Relaxed structures: amorphous Hf86Ti9Si5 oxide

A learned potential made each cell by melting and quenching, and DFT then relaxed it at 0 K.

A cell of the glass, with its volume free (Hf29O68Si2Ti3), relaxed in r2SCAN+rVV10:
102
Lattice="10.7668 0 0 0 10.7668 0 0 0 10.7668" pbc="T T T"
O 0.23 2.315 0.148
O 1.394 0.208 0.164
O 6.598 1.629 0.171
O 4.21 2.902 0.234
Hf 7.421 5.65 0.659
O 3.409 6.251 0.912
O 10.491 4.759 1.015
O 5.575 4.912 0.971
O 8.942 7.111 1.031
O 0.869 7.262 0.974
O 8.248 3.632 1.079
O 8.836 0.884 1.281
O 5.785 9.964 1.387
Hf 1.562 5.385 1.548
O 6.198 7.298 1.546
Hf 0.133 0.855 1.596
O 10.499 9.553 1.581
O 2.495 1.93 1.732
O 2.718 9.037 1.674
Si 3.873 2.753 1.888
Hf 7.14 2.017 2.072
O 5.239 2.318 2.543
O 3.483 4.215 2.578
Hf 4.711 6.288 2.589
O 8.105 5.572 2.74
Hf 1.048 8.469 2.659
Hf 9.748 4.067 2.834
Ti 8.883 7.353 2.898
O 10.38 2.112 3.213
O 1.049 4.217 3.19
O 10.699 6.558 3.22
O 7.877 8.9 3.157
O 1.235 0.068 3.287
Hf 5.869 9.665 3.345
O 6.89 0.754 3.693
O 7.936 3.182 3.663
O 4.182 10.724 3.71
O 2.827 6.301 3.767
O 4.804 7.95 3.912
O 5.64 5.288 4.002
O 10.203 8.609 4.127
Si 2.677 10.483 4.081
O 2.285 8.92 4.306
Hf 2.501 4.395 4.566
Hf 7.399 5.053 4.75
O 9.169 0.203 4.779
O 9.589 4.7 4.791
O 8.328 6.965 4.774
Hf 0.257 1.103 4.939
Ti 8.537 9.246 4.98
Hf 7.721 1.731 5.293
O 2.318 0.539 5.436
Hf 10.42 6.868 5.385
Hf 3.359 7.588 5.434
O 6.71 9.481 5.354
O 1.294 2.807 5.689
O 1.196 5.401 5.741
O 3.815 3.376 5.874
O 6.742 3.462 5.922
O 9.617 2.269 6.216
O 1.237 7.876 6.421
Hf 10.574 4.108 6.513
O 4.039 6.073 6.544
O 9.316 8.426 6.536
O 0.118 10.752 6.703
O 4.374 8.691 6.804
O 7.409 0.723 6.94
Hf 2.948 1.853 6.965
O 9.545 5.788 7.007
O 6.579 5.831 7.081
Hf 5.236 4.212 7.208
Hf 6.02 10.091 7.208
O 4.603 0.795 7.379
Hf 0.176 8.988 7.728
O 6.798 8.333 7.93
Hf 10.283 1.372 8.107
Hf 5.074 7.189 8.085
Hf 8.149 6.714 8.207
O 1.506 1.413 8.401
O 10.665 3.516 8.417
O 3.558 2.886 8.59
O 6.151 3.212 8.588
O 9.795 7.671 8.89
O 4.47 5.428 8.952
O 9.857 10.43 9.142
O 8.766 2.05 9.296
O 6.321 10.567 9.261
Hf 5.252 1.671 9.424
O 1.283 8.781 9.438
O 8.546 5.271 9.659
O 4.422 8.423 9.68
O 6.652 6.79 9.791
O 3.667 0.525 10.058
Hf 8.103 0.376 10.22
Hf 9.63 3.675 10.222
Hf 2.239 2.074 10.305
Ti 4.034 4.851 10.597
O 8.168 9.161 10.635
Hf 2.787 9.535 10.554
O 2.175 4.264 10.72
Hf 10.161 8.363 10.717
Hf 6.209 8.656 10.743

A cell of the glass, with its volume free (Hf29O66SiTi3), relaxed in r2SCAN+rVV10:
99
Lattice="10.5382 0 0 0 10.5382 0 0 0 10.5382" pbc="T T T"
Hf 1.524 0.371 0.127
O 4.213 6.809 0.053
O 7.717 0.108 0.351
Hf 1.998 4.97 0.503
O 1.645 6.965 0.644
O 10.274 9.874 0.584
O 9.474 6.604 0.688
Hf 6.502 2.99 0.755
Hf 6.66 9.037 0.753
O 8.342 4.197 0.862
Ti 0.082 7.995 1.053
O 7.085 6.779 1.155
O 2.49 1.595 1.271
O 0.427 4.201 1.444
Ti 5.325 5.869 1.431
O 10 1.91 1.454
Hf 3.303 8.174 1.502
O 8.585 8.609 1.723
O 3.56 4.949 1.829
O 4.67 9.718 1.783
Hf 8.963 0.228 2.043
O 1.906 9.677 2.063
Si 8.429 7.005 2.198
O 5.097 2.058 2.28
O 5.992 4.432 2.33
O 7.783 2.179 2.364
O 5.112 7.38 2.485
Hf 3.433 0.655 2.731
Hf 9.384 3.633 2.663
O 0.105 7.713 2.751
O 7.065 10.167 2.878
O 9.128 5.675 2.977
O 2.629 7.546 3.325
Hf 4.228 3.884 3.479
O 7.601 7.358 3.64
O 9.921 10.167 3.715
Hf 6.472 1.505 3.786
O 2.959 2.356 3.914
Hf 6.038 8.709 4.019
Hf 1.103 8.948 4.1
O 10.466 2.927 4.298
O 5.097 0.171 4.396
O 2.535 4.817 4.433
O 2.609 10.279 4.421
O 8.08 4.118 4.682
O 4.949 5.445 4.733
O 5.567 2.967 4.804
O 8.118 1.272 4.961
Hf 8.871 6.199 4.998
Hf 3.3 6.705 5.005
O 4.485 8.303 5.146
Hf 1.697 3.228 5.309
O 9.847 7.948 5.335
Hf 8.968 10.003 5.607
O 1.723 7.651 5.7
O 7.137 9.102 5.681
Hf 6.334 4.526 5.91
Hf 9.109 2.782 5.971
O 0.503 10.035 5.983
Hf 3.887 10.505 6.077
O 10.136 5.007 6.155
O 7.318 6.279 6.165
O 2.521 1.654 6.441
O 0.321 2.763 6.984
O 7.467 3.161 7.066
O 2.287 4.234 7.115
O 9.314 0.861 7.155
O 4.846 1.466 7.239
Hf 0.483 8.252 7.176
O 5.082 9.368 7.307
O 2.529 9.616 7.381
O 5.076 4.175 7.51
O 8.978 8.821 7.47
Hf 0.929 0.827 7.563
O 3.762 6.903 7.737
Ti 0.545 4.841 7.817
Hf 6.885 8.495 7.787
Hf 3.51 2.781 8.197
O 0.775 6.572 8.229
Hf 6.561 1.83 8.297
O 7.203 10.506 8.283
O 6.584 6.564 8.56
Hf 3.786 8.663 8.673
O 0.453 9.624 8.717
O 9.23 4.748 8.876
Hf 4.764 5.622 8.884
O 2.371 1.347 9.026
Hf 9.031 10.197 9.199
O 10.414 1.341 9.468
O 0.974 3.988 9.49
O 3.42 4.312 9.648
O 5.261 2.32 9.747
O 8.058 8.321 9.682
O 5.568 8.863 9.66
O 7.874 2.395 9.772
Hf 7.994 5.923 9.927
Hf 9.805 3.152 10.252
O 2.757 9.315 10.281
O 6.123 4.857 10.362

A cell of the glass, with its volume free (Hf28O66Si2Ti3), relaxed in r2SCAN+rVV10:
99
Lattice="10.7748 0 0 0 10.7748 0 0 0 10.7748" pbc="T T T"
O 9.242 6.056 0.067
O 9.355 8.533 0.331
Hf 2.185 8.678 0.441
O 8.943 0.179 0.643
Ti 1.43 1.491 0.631
Hf 8.778 2.175 0.696
Hf 4.981 6.161 0.732
O 3.883 10.015 0.848
O 1.995 4.273 0.945
O 1.141 10.462 0.97
O 6.85 8.895 1.084
Hf 8.023 7.116 1.312
O 3.026 1.868 1.482
O 3.674 7.544 1.497
Hf 4.975 1.033 1.639
O 10.75 1.912 1.565
O 6.779 1.999 1.554
O 4.936 4.525 1.772
Hf 10.147 9.678 1.831
O 0.963 8.209 2.051
O 6.124 6.906 2.321
O 8.735 3.025 2.509
Hf 3.096 3.726 2.592
O 7.921 5.445 2.648
Hf 5.214 8.703 2.628
Hf 6.735 3.637 2.697
O 8.919 8.168 2.887
O 4.844 2.534 3.091
O 5.367 10.615 3.07
O 9.441 0.027 3.336
O 2.66 5.575 3.433
O 0.922 3.542 3.585
Hf 1.95 7.498 3.641
Hf 10.247 2.183 3.71
O 3.88 8.014 4.173
O 6.64 8.64 4.187
Hf 7.545 6.648 4.275
O 0.9 0.998 4.529
O 6.636 3.217 4.598
O 1.101 9.09 4.614
Hf 8.482 9.53 4.644
O 3.221 3.338 4.659
O 0.711 6.436 4.871
Ti 4.831 2.615 5.124
Hf 1.707 4.599 5.145
O 5.95 5.886 5.097
O 9.078 2.352 5.331
O 8.611 5.287 5.419
Si 0.697 10.441 5.383
O 4.498 0.91 5.511
O 8.89 7.763 5.525
O 7.383 10.613 5.937
Hf 4.491 6.946 5.999
O 9.916 10.366 5.964
Hf 5.434 10.092 6.218
Hf 7.377 3.961 6.369
O 3.009 5.623 6.368
Hf 10.143 6.342 6.381
O 0.256 4.449 6.494
O 5.119 3.782 6.591
O 6.168 8.13 6.662
O 3.728 8.773 6.767
O 1.588 10.507 6.766
Hf 8.813 1.179 6.964
O 6.923 2.089 7.078
O 2.394 2.866 7.308
O 10.771 1.601 7.619
O 0.517 7.622 7.555
O 8.863 3.354 7.801
Ti 1.83 1.293 7.948
O 7.31 5.358 7.895
O 4.853 6.238 7.933
O 5.336 0.141 7.995
Hf 2.053 8.884 7.966
Hf 3.785 4.434 8.088
Hf 6.606 7.211 8.334
Hf 0.1 3.536 8.359
O 9.933 5.649 8.429
O 8.47 8.125 8.822
O 8.083 0.498 8.85
Hf 6.248 1.838 8.942
O 2.776 10.744 8.9
O 1.741 4.66 8.993
O 4.662 2.978 9.129
Hf 8.346 4.741 9.544
Hf 10.317 7.379 9.547
O 3.324 8.315 9.515
O 6.055 8.755 9.463
Hf 4.518 9.985 9.637
O 1.327 2.027 9.664
O 0.817 8.99 9.663
O 3.694 5.476 10.126
O 7.342 3.103 10.173
O 9.858 3.441 10.186
Hf 7.812 9.709 10.155
O 6.713 6.174 10.438
O 5.885 0.497 10.519
Si 2.089 5.262 10.467
O 1.31 6.683 10.616

A cell of the glass, with its volume free (Hf29O68Si2Ti3), relaxed in r2SCAN+rVV10:
102
Lattice="10.6818 0 0 0 10.6818 0 0 0 10.6818" pbc="T T T"
O 8.649 2.314 0.128
O 4.057 0.014 0.15
O 1.279 7.908 0.169
O 6.915 10.126 0.184
O 6.047 1.985 0.417
Hf 1.354 1.681 0.541
Hf 4.306 5.475 0.575
O 8.581 4.656 0.709
Hf 2.934 9.027 0.789
O 2.799 4.193 0.898
O 8.288 8.052 0.925
O 4.128 7.483 1.18
Hf 10.265 8.873 1.292
Hf 7.323 3.204 1.433
O 5.989 4.809 1.536
O 1.205 10.389 1.521
Hf 10.236 5.199 1.729
Hf 4.674 1.07 1.773
O 0.424 3.008 1.889
O 9.138 10.31 1.968
O 2.772 1.823 2.198
Hf 7.336 9.41 2.163
O 10.172 7.079 2.331
O 3.74 9.994 2.502
O 2.101 8.114 2.618
O 3.921 5.549 2.742
O 6.208 0.289 2.872
O 5.512 2.735 2.918
Hf 2.535 3.909 2.885
O 1.238 5.41 2.882
O 8.221 2.176 2.961
O 5.932 8.127 3.099
O 9.435 4.394 3.407
Hf 3.985 7.616 3.361
Hf 10.18 2.425 3.615
Hf 1.888 10.272 3.551
Hf 5.623 4.743 3.697
O 0.241 9.02 3.836
O 7.346 5.831 3.896
O 8.249 8.843 3.946
Hf 0.799 7.066 4.011
O 0.125 0.673 4.324
Hf 6.722 1.651 4.369
O 1.314 3.164 4.434
O 3.835 3.914 4.699
O 3.034 8.96 4.73
O 5.064 6.429 4.894
Hf 6.942 7.637 4.918
O 2.801 0.89 5.005
O 6.82 3.585 5.031
O 2.497 6.495 4.985
Hf 8.56 4.738 5.197
O 10.013 6.277 5.248
Hf 9.605 9.799 5.221
O 8.012 0.507 5.505
O 9.467 2.899 5.536
O 5.418 0.89 5.663
O 5.673 9.006 5.715
Hf 2.64 2.757 5.883
Hf 3.921 10.168 6.011
Ti 3.691 5.867 6.204
O 7.615 6.192 6.432
O 0.076 8.552 6.409
O 8.214 8.64 6.457
Hf 6.754 10.285 6.926
Ti 10.143 2.035 7.046
O 10.275 0.205 7.066
O 2.663 4.595 7.074
O 5.347 4.795 7.128
Hf 9.613 6.952 7.147
O 4.007 7.306 7.32
O 1.173 2.566 7.368
O 2.363 10.166 7.388
O 9.692 4.917 7.649
O 3.762 2.282 7.717
O 4.88 10.31 7.856
O 6.374 1.724 8.181
Ti 5.391 3.299 8.222
Hf 6.667 5.979 8.245
Hf 0.608 9.561 8.227
O 9.041 2.29 8.394
O 0.583 7.379 8.431
O 6.217 8.272 8.426
O 7.985 10.336 8.522
Si 4.621 7.873 8.727
O 8.397 6.887 8.88
Hf 3.38 0.436 8.958
Hf 2.381 3.767 9.016
O 7.157 4.239 9.018
Hf 9.331 4.051 9.494
O 3.486 8.735 9.463
O 4.461 4.037 9.585
O 2.428 5.79 9.594
O 5.127 6.532 9.589
O 1.424 0.124 9.677
Hf 7.941 8.693 9.741
Hf 7.442 1.152 9.771
Si 1.095 6.671 9.811
O 0.571 3.174 9.899
O 9.905 9.247 9.889
O 2.904 2.102 10.082
O 10.618 5.684 10.388

A cell of the glass, with its volume free (Hf29O66SiTi3), relaxed in r2SCAN+rVV10:
99
Lattice="10.7543 0 0 0 10.7543 0 0 0 10.7543" pbc="T T T"
Ti 9.174 10.031 0.139
O 4.87 1.706 0.205
O 3.621 9.779 0.221
O 1.69 6.295 0.344
O 7.553 4.829 0.374
Hf 5.227 8.52 0.449
O 5.02 4.383 0.473
O 7.478 0.13 0.618
Ti 7.016 1.9 0.621
O 2.587 4.059 0.667
O 9.686 6.131 0.784
O 8.75 2.524 0.911
O 10.56 0.186 1.012
Hf 1.815 10.434 0.978
O 4.539 6.765 1.134
O 7.09 7.308 1.124
O 0.084 3.756 1.333
Hf 3.942 2.909 1.54
Ti 9.008 4.366 1.542
Hf 6.131 5.57 1.798
O 1.896 1.502 1.943
Hf 1.354 5.156 2.037
O 8.701 9.244 1.958
Hf 10.54 1.898 2.145
O 5.571 9.719 2.155
O 6.486 1.863 2.41
Hf 9.201 7.38 2.399
O 0.362 8.073 2.522
O 2.558 9.257 2.669
O 7.972 5.436 2.786
Hf 7.452 10.557 2.816
O 5.15 4.058 2.991
O 9.2 0.763 3.192
O 10.536 5.663 3.221
O 2.546 6.59 3.191
O 4.074 1.602 3.253
O 9.129 3.393 3.264
O 2.535 3.978 3.261
Si 1.706 8.016 3.413
Hf 4.144 10.203 3.507
O 5.573 6.514 3.622
O 0.373 1.993 4.13
Hf 5.72 2.429 4.309
Hf 3.976 5.382 4.302
O 8.609 7.319 4.26
Hf 2.313 2.167 4.441
O 7.081 9.333 4.412
O 7.208 1.043 4.567
Hf 9.166 5.212 4.644
O 2.579 0.194 4.769
Hf 9.068 2.04 4.827
O 4.337 8.836 4.841
O 1.516 8.166 5.015
Hf 6.676 7.402 5.076
O 7.2 3.481 5.24
O 4.124 3.474 5.267
O 5.048 0.517 5.542
O 9.862 3.653 5.804
O 2.69 5.52 5.83
O 7.783 5.92 6.003
O 5.25 6.037 6.17
O 10.491 6.039 6.17
Hf 6.884 10.505 6.161
Hf 3.457 10.012 6.341
O 2.022 2.451 6.422
O 8.764 0.813 6.497
Hf 1.468 6.896 6.584
O 6.311 8.567 6.789
Hf 6.69 4.541 7.02
Hf 3.271 4.001 7.222
O 3.346 8.183 7.258
O 1.699 10.378 7.408
O 5.238 3.199 7.573
Hf 10.24 4.508 7.635
O 6.621 0.686 7.894
O 8.272 3.696 7.894
O 1.428 4.868 7.959
Hf 5.141 7.282 8.03
Hf 1.47 1.481 8.214
O 4.112 10.619 8.242
Hf 8.467 1.686 8.334
O 10.493 2.48 8.347
O 1.135 7.72 8.394
O 3.993 5.471 8.513
O 6.652 5.907 8.547
O 3.105 2.564 8.747
Hf 5.015 1.628 8.895
O 9.586 5.965 8.953
Hf 2.527 9.258 9.095
O 9.269 0.212 9.388
O 6.915 2.304 9.612
O 6.364 8.155 9.571
O 3.878 7.699 9.674
O 1.846 0.451 9.87
Hf 7.866 6.615 10.021
Hf 0.185 7.154 10.059
O 9.194 8.288 10.214
Hf 3.556 5.623 10.458
O 1.079 8.896 10.593

A cell of the glass, with its volume free (Hf28O66Si2Ti3), relaxed in r2SCAN+rVV10:
99
Lattice="10.5704 0 0 0 10.5704 0 0 0 10.5704" pbc="T T T"
O 10.059 2.154 0.03
O 4.203 3.753 0.208
O 4.697 9.102 0.339
Si 5.346 4.952 0.513
O 10.513 10.413 0.452
Hf 0.491 8.553 0.567
O 7.718 1.45 0.85
O 5.203 1.165 0.852
O 6.662 4.123 1.142
O 1.265 4.173 1.134
Hf 6.677 10.037 1.126
O 6.888 8.024 1.298
Hf 8.391 6.641 1.394
O 9.544 4.95 1.587
O 4.91 6.049 1.593
Hf 2.712 2.84 1.677
Ti 6.192 2.494 1.827
Hf 9.607 1.038 1.884
Hf 3.417 9.767 1.899
O 1.632 8.797 2.237
O 8.326 10.066 2.302
O 0.754 2.091 2.4
O 9.708 7.8 2.41
O 4.561 3.153 2.587
O 2.889 0.91 2.745
O 5.34 9.873 2.729
O 8.985 2.735 2.89
Hf 5.72 7.46 2.934
Hf 0.113 4.009 3.022
O 3.784 8.051 3.027
O 7.318 6.151 3.081
O 6.631 1.606 3.314
O 10.467 0.049 3.568
O 2.251 3.409 3.65
O 0.929 5.766 3.745
Hf 2.019 7.432 3.717
Hf 9.122 9.073 4.047
O 7.048 8.719 4.129
Hf 1.368 1.306 4.275
O 6.373 3.855 4.546
Hf 6.181 10.483 4.522
Hf 4.307 3.26 4.574
Hf 8.055 2.497 4.664
O 9.202 4.608 4.667
O 0.481 8.162 4.775
O 8.068 0.429 4.914
O 5.45 6.715 4.877
Hf 7.249 5.655 5.088
O 8.674 7.229 5.223
O 4.953 1.511 5.289
O 10.305 2.28 5.278
O 2.353 10.28 5.325
Hf 10.348 6.213 5.463
O 2.799 7.443 5.567
O 2.586 2.247 5.773
O 3.84 4.689 5.879
O 0.869 4.615 6.312
O 5.238 9.83 6.259
O 10.042 9.785 6.269
O 7.939 3.156 6.583
Hf 1.391 8.942 6.601
Hf 3.659 0.663 6.689
Hf 4.406 6.613 6.68
O 6.278 5.533 6.934
Hf 9.919 3.456 6.954
Hf 2.478 3.812 7.194
O 0.516 7.099 7.151
O 9.02 5.477 7.252
O 7.622 0.466 7.438
Si 8.987 10.129 7.416
O 1.924 0.075 7.859
O 3.856 2.431 7.857
O 2.931 8.185 7.887
O 8.314 8.659 7.87
Hf 6.25 9.471 8.023
O 3.074 5.568 8.098
O 5.35 7.78 8.148
O 0.915 2.804 8.271
Hf 7.216 4.559 8.419
O 9.754 0.468 8.548
Hf 9.485 7.067 8.627
O 4.521 0.025 8.666
O 8.942 3.352 8.846
Ti 1.867 6.814 8.797
O 0.53 8.444 9.02
O 6.439 2.65 9.098
O 0.475 5.684 9.331
Hf 8.131 1.51 9.431
Hf 1.014 0.937 9.499
O 5.814 5.37 9.602
Ti 3.518 9.033 9.554
Hf 4.548 2.029 9.66
O 7.051 10.249 9.747
O 8.461 5.605 9.844
O 2.575 1.885 10.398
Hf 10.177 4.216 10.396
O 2.453 7.468 10.374
O 9.291 7.81 10.517
O 2.325 9.982 10.553
